Relaxed surfaces of TiNbS4 (C2/m)

Miller indices refer to the conventional cell with roughly a = 13.5 Å, b = 3.4 Å, c = 5.9 Å, beta = 116.0°. A slab's termination, or an adsorbate's site, needn't be the most stable one. Unless it was free, the lattice is the bulk crystal's, which may come from another functional.

A (100) slab (3 Nb, 12 S and 3 Ti atoms), relaxed in r2SCAN+rVV10:
18
Lattice="3.3821 0 0 0 5.8764 0 0 0 29.4335" pbc="T T F"
S 0 1.96 7.371
S 1.691 4.952 7.406
Ti 0 0.034 8.862
Nb 1.691 2.972 8.863
S 1.691 0.993 10.317
S 0 3.982 10.349
S 1.691 4.921 13.229
S 0 2.034 13.261
Nb 0 0.054 14.717
Ti 1.691 2.993 14.717
S 1.691 1.064 16.205
S 0 3.951 16.173
S 0 2.003 19.085
S 1.691 4.993 19.116
Ti 0 0.075 20.571
Nb 1.691 3.014 20.57
S 1.691 1.033 22.028
S 0 4.025 22.063
